Relaxed surfaces of LaRhGe3 (I4mm)

Miller indices refer to the conventional cell with roughly a = 4.4 Å, c = 10.1 Å. A slab's termination, or an adsorbate's site, needn't be the most stable one. Unless it was free, the lattice is the bulk crystal's, which may come from another functional.

A (001) slab (6 Ge, 2 La and 2 Rh atoms), relaxed in RPBE with the first 5 atoms held:
10
Lattice="4.4953 0 0 0 4.4953 0 0 0 24.2406" pbc="T T F"
La 0 0 6.807
Ge 2.248 2.248 7.175
Ge 2.248 0 9.003
Ge 0 2.248 9.003
Rh 0 0 10.052
La 2.248 2.248 11.734
Ge 0 0 12.511
Ge 2.248 0 14.177
Ge 0 2.248 14.177
Rh 2.248 2.248 15.077

A (001) slab with CO added as an adsorbate (1 C, 12 Ge, 4 La, 1 O and 4 Rh atoms), relaxed in RPBE with the first 10 atoms held:
22
Lattice="4.4953 4.4953 0 -4.4953 4.4953 0 0 0 24.2406" pbc="T T F"
La 0 0 6.807
La 0 4.495 6.807
Ge -2.248 2.248 7.175
Ge 2.248 2.248 7.175
Ge 0 2.248 9.003
Ge -2.248 4.495 9.003
Ge 2.248 4.495 9.003
Ge 0 6.743 9.003
Rh 0 0 10.052
Rh 0 4.495 10.052
La 2.247 2.247 11.732
La 2.247 6.742 11.759
Ge -0.001 4.495 12.511
Ge 4.494 4.494 12.511
Ge -0.014 2.247 14.2
Ge -2.248 4.481 14.2
Ge 2.247 4.507 14.2
Ge 0.011 6.742 14.2
Rh 2.246 2.246 15.087
Rh 2.246 6.741 15.225
C 2.234 6.729 17.171
O 2.224 6.719 18.328
